Relaxed surfaces of K3H2B5PO13 (P2/c)

Miller indices refer to the conventional cell with roughly a = 6.9 Å, b = 7.4 Å, c = 12.3 Å, beta = 94.1°. A slab's termination, or an adsorbate's site, needn't be the most stable one. Unless it was free, the lattice is the bulk crystal's, which may come from another functional.

A (010) slab (20 B, 8 H, 12 K, 52 O and 4 P atoms, net moment 4 μB), relaxed in r2SCAN:
96
Lattice="6.8504 0 0 0.6313 11.9774 0 0 0 29.1927" pbc="T T F"
O 3.005 8.064 7.87
O 4.792 9.902 7.87
O 1.166 6.259 8.547
H 1.969 6.821 8.461
K 0.473 8.983 8.508
H 5.828 11.145 8.461
O 6.631 11.707 8.547
P 3.899 8.983 8.651
O 6.858 1.809 9.106
O 0.308 4.179 9.106
K 2.376 0.573 9.27
B 5.905 0.862 9.314
B 1.261 5.127 9.314
K 4.79 5.415 9.27
O 4.773 8.075 9.613
O 3.024 9.891 9.613
B 0.158 2.994 9.933
O 4.915 1.016 10.254
O 3.583 2.994 10.252
O 2.251 4.972 10.254
O 1.319 2.783 10.819
O 5.847 3.206 10.819
B 4.707 2.309 10.904
B 2.459 3.68 10.904
B 5.033 8.322 11.052
B 2.765 9.644 11.052
O 1.627 8.743 11.184
O 6.17 9.224 11.184
O 5.239 7.014 11.668
O 3.899 8.983 11.693
O 2.559 10.952 11.668
B 0.473 8.983 12.07
O 4.42 2.051 12.339
O 2.746 3.937 12.339
B 6.16 6.875 12.674
B 1.637 11.091 12.674
K 2.674 6.633 12.849
K 5.123 11.333 12.849
O 7.111 7.82 12.924
O 0.687 10.146 12.924
P 3.583 2.994 13.294
H 1.746 0.846 13.417
H 5.42 5.143 13.417
O 0.993 0.218 13.477
O 6.173 5.77 13.477
K 0.158 2.994 13.657
O 2.689 2.092 14.099
O 4.477 3.897 14.099
O 3.005 8.08 15.093
O 4.792 9.886 15.093
K 0.473 8.983 15.535
O 1.309 6.207 15.716
O 6.489 11.759 15.716
H 2.062 6.834 15.776
H 5.735 11.132 15.776
P 3.899 8.983 15.899
K 2.358 0.644 16.344
O 6.795 1.831 16.268
O 0.371 4.158 16.268
K 4.808 5.345 16.344
B 5.844 0.886 16.519
B 1.322 5.103 16.519
O 4.736 8.04 16.854
O 3.062 9.926 16.854
B 0.158 2.994 17.122
O 4.923 1.026 17.524
O 3.583 2.994 17.5
O 2.243 4.963 17.524
O 1.311 2.754 18.009
O 5.855 3.235 18.009
B 4.717 2.334 18.141
B 2.449 3.655 18.141
B 5.022 8.298 18.288
B 2.775 9.668 18.288
O 1.634 8.771 18.374
O 6.163 9.195 18.374
O 5.23 7.005 18.938
O 3.899 8.983 18.941
O 2.567 10.961 18.938
B 0.473 8.983 19.26
O 4.457 2.086 19.58
O 2.709 3.902 19.58
K 2.691 6.562 19.923
B 6.221 6.85 19.879
B 1.577 11.116 19.879
K 5.106 11.404 19.923
O 7.174 7.798 20.087
O 0.623 10.168 20.087
P 3.583 2.994 20.541
O 0.851 0.27 20.645
O 6.315 5.718 20.645
H 1.654 0.833 20.732
K 0.158 2.994 20.685
H 5.512 5.156 20.732
O 2.689 2.076 21.323
O 4.477 3.913 21.323

A (001) slab (10 B, 4 H, 6 K, 26 O and 2 P atoms, net moment 2 μB), relaxed in r2SCAN:
48
Lattice="6.8504 0 0 0 7.2297 0 0 0 29.1759" pbc="T T F"
H 0.482 4.978 7.445
O 6.76 5.394 8.092
B 0.201 4.934 9.371
K 3.728 5.425 9.41
O 1.237 4.078 9.566
O 6.238 5.385 10.361
O 1.742 2.053 10.715
O 3.541 0.308 10.794
B 1.483 3.495 10.895
O 4.896 3.674 11.336
O 2.613 4.172 11.522
P 2.635 1.146 11.645
B 6.045 4.56 11.565
K 6.029 0.861 11.694
O 0.35 3.676 11.806
B 3.747 3.565 12.229
O 3.492 2.142 12.53
O 1.755 0.382 12.604
O 5.846 5.442 12.702
O 3.936 4.247 13.509
B 4.869 5.239 13.637
H 0.83 1.143 13.847
K 1.401 5.35 13.931
O 0.065 1.152 14.461
O 4.892 6.078 14.715
K 3.555 1.88 15.245
H 4.126 6.087 15.329
B 0.087 1.991 15.539
O 1.021 2.983 15.667
O 5.961 1.787 16.474
O 1.465 5.087 16.646
O 3.202 6.848 16.572
B 1.21 3.665 16.947
O 4.607 3.554 17.37
P 2.321 6.084 17.531
K 5.777 6.369 17.482
B 5.762 2.67 17.611
O 2.343 3.058 17.654
O 0.061 3.556 17.84
B 3.474 3.735 18.281
O 1.416 6.921 18.382
O 3.215 5.177 18.461
O 5.568 1.845 18.815
O 3.72 3.152 19.61
K 1.228 1.805 19.766
B 4.756 2.296 19.805
O 5.047 1.835 21.084
H 4.474 2.251 21.731

A (101) slab (20 B, 8 H, 12 K, 52 O and 4 P atoms, net moment 4 μB), relaxed in r2SCAN with the first 42 atoms held:
96
Lattice="7.2297 0 0 0 14.1221 0 0 0 27.6257" pbc="T T F"
O 4.225 12.258 11.634
O 6.062 6.16 11.657
O 5.487 8.387 11.927
H 6.033 5.233 11.972
O 6.816 3.682 12.131
K 1.807 13.891 12.142
B 5.239 7.082 12.24
O 2.989 2.426 12.36
P 6.022 2.426 12.36
K 0.86 9.487 12.36
B 4.632 9.487 12.36
B 5.239 11.891 12.48
O 6.816 1.17 12.59
K 1.807 5.083 12.579
H 6.033 13.741 12.748
O 5.487 10.586 12.793
O 4.225 6.716 13.087
O 6.062 12.814 13.064
O 3.745 9.085 13.469
O 5.07 2.713 13.59
B 3.63 2.381 13.68
B 3.6 7.717 13.946
O 2.16 7.385 14.036
O 3.485 1.013 14.157
O 3.005 3.382 14.539
O 1.168 11.406 14.562
O 1.743 13.634 14.832
H 1.196 10.479 14.877
K 5.422 5.015 15.047
O 0.413 8.928 15.036
B 1.99 12.329 15.146
B 2.597 0.611 15.265
K 6.37 0.611 15.265
P 1.207 7.672 15.265
O 4.241 7.672 15.265
B 1.99 3.016 15.385
O 0.413 6.417 15.495
K 5.422 10.33 15.484
O 1.743 1.711 15.698
H 1.196 4.865 15.653
O 1.168 3.938 15.969
O 3.005 11.963 15.992
O 5.39 6.269 7.997
B 4.16 6.009 8.446
O 3.717 4.711 8.562
O 0.899 12.681 8.562
H 1.212 0.208 8.779
O 0.997 1.167 8.863
O 3.356 7.074 8.879
O 0.931 10.179 9.03
O 1.796 3.335 9.087
K 5.935 8.557 9.199
B 1.963 2.01 9.35
K 6.552 4.301 9.408
P 1.193 11.574 9.548
B 2.701 4.356 9.557
B 2.2 6.79 9.582
H 1.531 8.671 9.55
K 5.846 13.986 9.751
O 1.889 5.518 9.945
O 2.775 11.712 9.903
O 1.347 7.79 9.951
O 3.007 1.558 10.124
O 3.506 3.889 10.719
B 3.568 11.243 10.922
O 0.459 11.836 10.858
B 3.646 2.482 11.048
O 5.076 2.117 11.126
O 3.761 9.945 11.212
O 3.468 0.154 16.413
O 2.154 7.981 16.499
B 3.584 7.616 16.578
B 3.661 12.977 16.704
O 6.771 12.384 16.768
O 3.724 6.209 16.907
O 4.223 8.54 17.502
O 5.883 2.308 17.675
O 5.341 4.58 17.68
O 4.455 12.509 17.723
K 1.384 10.234 17.875
B 5.03 3.308 18.044
H 5.699 1.428 18.075
B 4.528 5.743 18.069
P 6.036 12.647 18.078
K 0.678 5.797 18.218
B 5.267 8.088 18.275
K 1.295 1.541 18.427
O 5.433 6.763 18.539
O 6.299 14.041 18.596
O 3.874 3.024 18.747
O 6.232 8.932 18.763
H 6.018 9.89 18.846
O 3.513 5.387 19.064
O 6.33 11.54 19.063
B 3.07 4.089 19.179
O 1.84 3.829 19.628

A (110) slab (30 B, 12 H, 18 K, 78 O and 6 P atoms, net moment 3.3 μB), relaxed in r2SCAN:
144
Lattice="9.9597 0 0 0.4342 11.9862 0 0 0 31.3231" pbc="T T F"
O 0.298 2.94 7.815
O 2.449 8.241 8.357
K 3.043 5.559 8.608
O 7.417 0.308 8.957
H 8.21 0.864 9.035
K 6.356 2.867 9.074
B 9.963 3.27 9.104
B 8.148 10.983 9.258
O 9.499 10.658 9.397
O 6.669 7.734 9.55
O 7.18 10.082 9.469
O 5.656 5.624 9.64
O 0.659 4.351 9.662
O 9.034 2.523 9.752
P 2.561 8.629 9.817
B 9.799 9.399 9.885
O 8.883 8.457 10.113
B 7.43 8.792 10.143
O 3.518 9.76 10.084
O 4.01 3.608 10.244
H 5.187 4.991 10.22
B 6.203 6.718 10.301
O 1.138 9.21 10.312
O 2.782 7.372 10.651
K 1.667 11.887 10.702
B 0.449 4.589 11.022
H 1.588 6.258 11.062
B 8.824 2.632 11.281
K 5.449 11.062 11.288
O 5.302 1.791 11.425
P 3.996 2.682 11.441
O 2.814 1.756 11.547
O 7.438 2.879 11.525
O 1.022 5.671 11.616
O 7.135 8.975 11.584
O 6.253 6.711 11.678
O 9.645 3.76 11.767
O 9.303 1.396 11.871
B 6.535 2.01 12.267
B 8.448 0.451 12.376
B 6.535 7.953 12.394
O 7.109 0.672 12.509
O 4.1 3.573 12.739
K 10.209 8.195 12.736
O 9.46 11.24 12.724
K 3.795 6.237 12.889
O 5.277 8.547 12.881
H 2.761 0.482 12.992
H 8.932 10.642 13.29
O 2.57 11.847 13.404
O 6.177 2.604 13.538
K 7.789 4.875 13.481
O 7.423 7.61 13.543
K 1.347 2.638 13.798
B 4.937 3.233 13.934
O 4.495 10.554 13.921
B 3.137 10.696 13.909
B 5.068 9.23 14.16
O 2.291 9.734 14.363
O 5.241 4.519 14.588
O 2.02 7.391 14.573
O 0.779 5.444 14.716
O 8.8 9.424 14.667
O 4.2 2.312 14.792
P 7.607 8.52 14.832
O 4.204 8.331 14.909
O 6.332 9.452 14.887
K 6.169 0.242 15.139
B 2.761 8.546 15.096
H 0.27 4.782 15.233
O 9.096 3.447 15.309
B 1.439 6.451 15.374
B 5.316 4.585 15.949
O 7.618 7.589 16.014
H 6.484 6.253 16.09
B 3.994 2.49 16.227
K 0.586 10.794 16.184
O 0.422 1.584 16.436
O 2.55 2.705 16.414
P 9.107 2.516 16.491
O 2.554 8.724 16.531
O 5.976 5.592 16.607
O 7.914 1.612 16.656
O 1.513 6.516 16.735
O 4.734 3.645 16.75
O 4.464 1.302 16.96
B 1.687 1.806 17.163
B 3.618 0.34 17.414
O 2.259 0.482 17.402
B 1.817 7.803 17.39
K 5.407 8.398 17.525
O 9.292 3.426 17.78
K 8.925 6.161 17.842
O 0.578 8.431 17.785
O 4.619 11.175 17.919
H 7.782 0.393 18.033
H 3.993 10.553 18.331
O 1.478 2.488 18.442
K 2.96 4.799 18.434
K 6.505 2.841 18.587
O 2.655 7.462 18.584
O 7.688 11.782 18.599
O 9.605 10.363 18.814
B 0.219 3.082 18.929
B 8.266 10.585 18.947
B 10.18 9.025 19.056
O 7.411 9.64 19.453
O 0.501 4.325 19.646
O 7.069 7.276 19.556
O 9.579 2.06 19.739
O 5.732 5.365 19.707
O 9.276 8.157 19.798
O 3.94 9.28 19.776
P 2.759 8.354 19.882
O 1.452 9.244 19.898
B 7.891 8.403 20.042
K 1.74 11.96 20.035
H 5.167 4.778 20.261
B 6.306 6.446 20.301
K 5.522 11.135 20.621
O 3.972 3.664 20.672
O 5.616 1.826 21.011
B 0.551 4.318 21.023
H 1.567 6.045 21.103
O 2.745 7.428 21.079
O 3.236 1.276 21.239
B 9.284 2.244 21.18
O 7.832 2.579 21.21
B 6.915 1.637 21.439
P 4.193 2.407 21.506
O 7.68 8.513 21.571
O 1.099 5.412 21.683
O 6.096 6.684 21.661
O 10.045 3.302 21.773
O 7.215 0.378 21.926
O 9.534 0.954 21.854
B 8.566 0.053 22.065
B 6.752 7.766 22.219
K 0.399 8.169 22.249
H 8.504 10.171 22.288
O 9.297 10.728 22.366
K 3.712 5.477 22.715
O 4.305 2.795 22.966
O 6.456 8.095 23.508

A (110) slab (50 B, 20 H, 30 K, 130 O and 10 P atoms, net moment 10 μB), relaxed in r2SCAN:
240
Lattice="9.9597 0 0 0.4342 11.9862 0 0 0 41.2611" pbc="T T F"
O 0.199 2.987 7.814
O 2.436 8.256 8.348
K 3.003 5.578 8.612
O 7.372 0.339 8.959
H 8.162 0.897 9.047
K 6.32 2.892 9.095
B 9.894 3.305 9.114
B 8.106 11.011 9.242
O 7.139 10.104 9.433
O 9.456 10.688 9.383
O 6.63 7.755 9.516
O 5.623 5.641 9.616
O 0.613 4.373 9.668
O 8.972 2.559 9.77
P 2.529 8.651 9.807
B 9.76 9.426 9.861
O 8.842 8.482 10.083
B 7.39 8.815 10.104
O 3.482 9.782 10.087
H 5.159 5.011 10.204
O 3.992 3.645 10.276
B 6.18 6.733 10.27
O 1.1 9.236 10.279
O 2.739 7.4 10.653
K 1.625 11.905 10.711
B 0.414 4.612 11.031
H 1.56 6.279 11.062
B 8.782 2.664 11.306
K 5.42 11.089 11.27
O 5.272 1.81 11.448
O 2.785 1.778 11.541
P 3.968 2.703 11.46
O 7.095 9.001 11.55
O 7.399 2.908 11.573
O 0.998 5.69 11.619
O 6.253 6.719 11.646
O 9.61 3.788 11.782
O 9.269 1.424 11.878
B 6.501 2.021 12.296
B 8.421 0.471 12.379
B 6.533 7.959 12.364
O 7.082 0.686 12.523
K 10.236 8.219 12.72
O 9.441 11.258 12.704
O 4.058 3.577 12.771
K 3.789 6.238 12.871
O 5.27 8.54 12.863
H 2.758 0.488 12.964
H 8.933 10.654 13.284
O 2.572 11.845 13.372
K 7.778 4.892 13.524
O 7.443 7.632 13.492
O 6.131 2.598 13.578
K 1.362 2.649 13.806
O 4.5 10.555 13.898
B 3.141 10.693 13.874
B 4.902 3.253 13.962
B 5.068 9.23 14.146
O 2.292 9.727 14.312
O 2.033 7.384 14.548
O 5.207 4.532 14.609
O 8.805 9.452 14.628
O 0.83 5.419 14.707
O 4.165 2.327 14.831
P 7.624 8.531 14.791
O 4.207 8.342 14.899
O 6.339 9.445 14.858
B 2.758 8.549 15.064
K 6.173 0.182 15.169
H 0.315 4.76 15.224
O 9.141 3.46 15.301
B 1.475 6.437 15.36
B 5.343 4.588 15.973
O 7.659 7.585 15.957
H 6.46 6.287 16.051
K 0.62 10.832 16.165
B 4.048 2.489 16.297
O 0.511 1.608 16.395
P 9.155 2.485 16.449
O 8.001 1.523 16.522
O 2.621 2.742 16.537
O 2.52 8.748 16.491
O 5.981 5.627 16.594
O 1.555 6.509 16.72
O 4.842 3.615 16.785
O 4.513 1.282 16.965
B 1.725 1.804 17.224
B 3.668 0.323 17.449
O 2.309 0.483 17.441
B 1.869 7.789 17.363
K 5.514 8.426 17.56
H 7.883 0.266 17.751
O 9.25 3.341 17.773
K 8.908 6.067 17.757
O 0.611 8.412 17.797
O 4.691 11.178 17.942
O 7.757 11.626 18.254
O 1.41 2.408 18.512
K 3.088 4.756 18.546
O 2.747 7.491 18.518
H 4.14 10.565 18.47
K 6.535 2.409 18.715
O 9.707 10.371 18.835
B 8.345 10.517 18.798
B 0.166 3.046 18.936
B 0.329 9.053 19.078
O 7.501 9.566 19.291
O 7.193 7.233 19.502
O 0.477 4.325 19.576
O 6.095 5.203 19.695
O 4.026 9.324 19.724
O 9.448 2.098 19.816
O 9.401 8.131 19.785
P 2.867 8.371 19.828
O 1.556 9.257 19.875
B 7.959 8.373 19.996
K 1.871 11.982 20.125
H 5.608 4.542 20.227
O 4.405 3.243 20.275
B 6.701 6.258 20.322
B 0.589 4.397 20.939
H 1.682 6.114 21.034
O 2.885 7.413 20.986
K 5.854 10.66 21.136
B 9.292 2.282 21.265
O 5.734 1.399 21.386
P 4.424 2.285 21.433
O 7.802 8.557 21.445
O 3.265 1.331 21.537
O 7.849 2.525 21.476
O 1.195 5.452 21.567
O 6.814 6.331 21.685
O 10.057 3.423 21.759
O 9.749 1.09 21.97
B 6.962 1.603 22.183
B 7.124 7.609 22.325
O 7.543 0.285 22.426
B 8.905 0.138 22.463
K 0.756 8.247 22.546
O 4.544 3.164 22.743
K 4.202 5.899 22.715
O 5.881 8.247 22.749
H 3.151 0.091 22.791
O 9.927 11.016 23.007
O 3.034 11.464 23.319
O 6.679 2.244 23.464
K 8.342 4.589 23.505
O 8.001 7.314 23.488
H 9.368 10.39 23.51
K 1.776 2.23 23.701
O 4.982 10.173 23.82
B 3.622 10.333 23.812
B 5.422 2.866 23.898
B 5.566 8.851 24.037
O 2.778 9.374 24.296
O 5.736 4.147 24.541
O 2.449 7.041 24.476
O 1.31 5.028 24.667
O 4.67 7.914 24.724
O 9.249 9.132 24.74
O 4.771 1.907 24.77
P 8.095 8.171 24.812
O 6.78 9.048 24.866
B 3.243 8.166 24.964
K 7.105 11.81 25.096
H 0.831 4.369 25.21
O 9.591 3.07 25.304
B 1.948 6.068 25.288
B 5.816 4.219 25.901
H 6.975 5.896 26.037
O 8.109 7.196 25.96
K 1.118 10.474 26.092
B 4.532 2.106 26.197
O 0.951 1.21 26.403
O 3.084 2.314 26.362
O 3.125 8.328 26.43
P 9.626 2.124 26.471
O 8.445 1.203 26.633
O 6.46 5.237 26.554
O 5.258 3.271 26.713
O 2.084 6.123 26.652
O 4.999 0.928 26.949
B 2.222 1.425 27.115
B 2.388 7.403 27.299
O 2.791 0.101 27.363
B 4.584 11.948 27.387
K 5.929 8.007 27.456
K 9.472 5.764 27.737
O 1.16 8.057 27.683
O 9.808 3.024 27.769
O 5.153 10.797 27.889
H 8.317 0.001 27.977
H 4.532 10.167 28.297
O 2.02 2.115 28.398
K 3.502 4.418 28.391
K 7.015 2.436 28.541
O 3.233 7.079 28.49
O 8.243 11.383 28.557
O 10.169 9.969 28.738
B 0.758 2.696 28.897
B 8.83 10.185 28.882
B 0.789 8.635 28.965
O 7.982 9.231 29.383
O 7.64 6.867 29.48
O 1.037 3.936 29.615
O 6.292 4.965 29.642
O 0.196 1.655 29.711
O 9.852 7.747 29.689
O 4.506 8.878 29.72
P 3.323 7.953 29.801
O 2.019 8.846 29.813
B 8.468 7.992 29.955
K 2.304 11.552 29.991
H 5.73 4.377 30.199
B 6.877 6.043 30.23
O 4.552 3.255 30.608
K 6.099 10.737 30.55
O 6.191 1.42 30.982
B 1.111 3.922 30.991
O 3.299 7.01 30.985
H 2.131 5.645 31.057
O 3.809 0.873 31.174
B 9.86 1.84 31.157
O 8.409 2.174 31.178
B 7.491 1.23 31.401
P 4.762 2.005 31.454
O 8.278 8.096 31.491
O 1.668 5.014 31.645
O 6.678 6.283 31.593
O 0.661 2.901 31.745
O 0.152 0.551 31.828
O 8.229 11.954 31.878
B 9.578 11.631 32.019
B 7.356 7.35 32.147
K 0.97 7.763 32.166
H 9.088 9.758 32.214
O 9.879 10.317 32.302
K 4.288 5.077 32.649
O 4.854 2.4 32.913
O 7.092 7.668 33.447

A (100) slab (20 B, 8 H, 12 K, 52 O and 4 P atoms, net moment 4 μB), relaxed in r2SCAN with the first 40 atoms held:
96
Lattice="7.2297 0 0 0 11.9941 0 0 0 29.1139" pbc="T T F"
K 0.86 2.638 12.009
B 4.632 2.638 12.009
B 2.597 8.635 12.009
K 6.37 8.635 12.009
O 5.487 1.466 12.163
O 1.743 7.463 12.163
O 1.168 5.383 13.006
O 6.062 11.38 13.006
B 5.239 0.476 13.069
B 1.99 6.473 13.069
O 3.745 2.824 13.174
O 3.485 8.821 13.174
H 1.196 4.725 13.731
H 6.033 10.722 13.731
O 4.225 0.566 13.987
O 3.005 6.563 13.987
B 3.6 1.858 14.254
K 5.422 4.888 14.334
B 3.63 7.855 14.254
K 1.807 10.885 14.334
O 2.16 1.611 14.493
O 5.07 7.608 14.493
O 0.413 3.445 14.621
O 6.816 9.442 14.621
P 1.207 2.458 15.43
O 4.241 2.458 15.43
O 2.989 8.455 15.43
P 6.022 8.455 15.43
O 0.413 1.47 16.239
O 6.816 7.467 16.239
O 2.16 3.304 16.367
O 5.07 9.301 16.367
K 5.422 0.027 16.526
K 1.807 6.024 16.526
B 3.6 3.058 16.606
B 3.63 9.055 16.606
O 4.225 4.35 16.873
O 3.005 10.347 16.873
H 1.196 0.19 17.129
H 6.033 6.187 17.129
O 1.211 3.779 7.418
O 6.019 9.776 7.418
O 3.224 2.6 8.554
P 1.699 2.973 8.607
O 4.006 8.597 8.554
P 5.53 8.97 8.607
O 0.729 1.845 8.844
O 6.501 7.842 8.844
K 5.416 0.59 9.394
K 1.813 6.587 9.394
O 4.294 4.49 9.815
O 2.936 10.487 9.815
H 1.308 0.324 9.877
B 3.43 3.371 9.9
O 1.94 3.854 9.902
H 5.921 6.321 9.877
B 3.8 9.368 9.9
O 5.29 9.851 9.902
O 6.093 5.786 10.668
O 1.137 11.783 10.668
B 5.274 4.686 10.753
B 1.956 10.683 10.753
O 3.716 2.412 10.894
O 3.514 8.41 10.894
O 5.473 3.824 11.797
O 1.757 9.821 11.797
O 3.761 2.105 17.675
O 3.469 8.102 17.675
B 5.192 4.46 17.824
B 2.038 10.457 17.824
O 6.064 5.527 17.864
O 1.166 11.524 17.864
K 0.672 2.472 18.698
K 6.558 8.469 18.698
O 5.386 3.516 18.798
O 1.843 9.513 18.798
B 4.491 2.355 18.911
B 2.738 8.352 18.911
O 5.318 1.156 19.225
O 1.912 7.153 19.225
B 4.697 0.111 19.835
O 1.908 4.875 19.831
B 2.533 6.108 19.835
O 5.321 10.872 19.831
O 3.511 2.595 19.989
O 3.718 8.592 19.989
H 2.519 4.149 20.094
H 4.71 10.146 20.094
O 3.469 0.238 20.44
O 3.761 6.235 20.44
B 2.822 1.508 20.526
B 4.408 7.505 20.526
K 6.399 5.149 20.739
K 0.83 11.146 20.739
O 1.599 1.596 21.003
O 5.63 7.593 21.003

A (111) slab (30 B, 12 H, 18 K, 78 O and 6 P atoms, net moment 6 μB), relaxed in r2SCAN with the first 64 atoms held:
144
Lattice="9.9597 0 0 -4.8137 13.1512 0 0 0 30.6268" pbc="T T F"
O -0.858 12.78 11.964
O 6.321 3.002 12.101
O 1.265 11.641 12.309
K -3.545 11.574 12.455
O 7.31 5.159 12.699
K 3.689 2.205 12.878
K 1.282 8.781 12.879
B 0.014 12.082 12.936
K 7.777 0.679 13.22
B 6.638 3.953 13.162
K 5.37 7.254 13.219
O -0.658 10.876 13.399
K 0.238 4.461 13.643
O 5.387 4.394 13.789
O 0.331 13.033 13.997
O 7.511 3.255 14.134
O 4.326 11.792 14.261
O 0.907 0.626 14.364
O 3.143 9.557 14.619
O 5.615 9.631 14.576
H -4.407 12.977 14.628
B -0.807 10.503 14.819
O 1.979 2.598 14.936
P 4.311 10.449 14.938
O -0.334 9.137 15.016
B -1.172 8.064 15.105
O -2.536 8.204 15.129
O -2.244 10.634 15.127
B 5.066 4.472 15.219
O -0.571 6.838 15.166
H 3.054 7.927 15.233
B 1.5 1.384 15.334
B 0.441 12.597 15.292
H -1.113 6.055 15.394
B -3.126 9.51 15.408
O 4.184 3.347 15.5
O 4.476 5.777 15.497
B 3.113 5.918 15.521
O 2.511 7.144 15.461
O 2.275 4.844 15.611
P 7.589 3.533 15.689
O -0.038 11.383 15.691
B 2.747 3.479 15.808
H 6.348 1.004 15.999
O -1.203 4.424 16.008
O 6.285 4.351 16.051
O 5.847 0.205 16.263
O 7.574 2.19 16.366
O 4.39 10.726 16.493
O 1.61 0.948 16.63
O -3.447 9.587 16.838
K 1.703 9.521 16.984
O 2.598 3.106 17.228
K 8.937 0.152 17.407
K 6.53 6.727 17.408
B 5.262 10.029 17.465
B 1.926 1.899 17.691
K 0.658 5.201 17.748
K -1.748 11.776 17.748
O 4.59 8.822 17.927
K 5.486 2.407 18.171
O 0.676 2.341 18.318
O 5.579 10.98 18.526
O 2.799 1.202 18.663
O 0.266 0.738 7.245
B -0.188 0.678 8.537
K -3.917 10.731 8.601
K 2.75 2.835 8.916
O 4.173 12.791 8.877
K 5.109 6.326 9.301
O 0.281 1.642 9.411
O 2.62 5.42 9.383
O 3.954 0.708 9.732
O 5.493 2.828 9.839
H 5.137 1.924 9.995
O 0.329 11.606 10.079
O -2.148 11.708 10.084
B 3.867 12.478 10.319
O 6.823 4.625 10.403
P -0.907 12.514 10.398
H -2.072 9.938 10.486
O 4.128 8.818 10.559
O -2.662 9.158 10.572
B 3.51 10.052 10.606
O 4.364 11.122 10.558
O 2.453 12.611 10.569
O 2.165 10.191 10.666
B 0.079 1.395 10.776
B 6.232 3.46 10.802
H 3.607 8.032 10.837
P 2.44 5.567 10.88
B -2.101 7.953 10.89
B 1.559 11.508 10.868
O 7.041 6.885 11.04
O -0.734 7.823 11.026
O -0.958 5.434 11.075
B -0.199 6.54 11.052
O 9.43 0.255 11.182
O 1.165 6.535 11.155
B 7.537 5.496 11.306
H 1.042 3.061 11.417
O 3.56 6.382 11.508
O 2.183 4.232 11.564
O 0.516 2.273 11.706
O 1.425 11.709 18.921
O -1.619 7.6 19.118
O -0.242 9.75 19.063
H 0.898 10.921 19.21
B 4.363 8.485 19.321
O 7.284 0.575 19.445
O 0.775 7.447 19.471
O 2.675 6.159 19.6
O 4.859 7.096 19.587
B 2.139 7.442 19.574
O 2.899 8.547 19.552
B 4.042 6.028 19.737
P -0.499 8.414 19.747
B 0.381 2.473 19.759
H -1.667 5.949 19.789
B 5.669 10.522 19.825
B 1.862 12.586 19.851
O -0.224 3.79 19.961
B 8.391 3.93 20.02
O 9.447 1.37 20.058
O 7.537 2.859 20.069
H 4.013 4.043 20.141
O 4.603 4.823 20.054
O 7.773 5.164 20.067
P 2.847 1.468 20.229
O 5.078 9.357 20.224
B 8.034 1.503 20.308
O 4.089 2.274 20.543
O 1.611 2.375 20.548
H -3.197 12.058 20.631
O -3.553 11.153 20.788
O 2.8 0.122 20.895
O -0.679 8.561 21.244
O 1.66 12.339 21.216
K 6.792 7.655 21.326
K -0.809 11.146 21.711
O 7.727 1.19 21.75
K 5.858 3.251 22.026
B 6.942 0.152 22.09
O 6.488 0.092 23.382
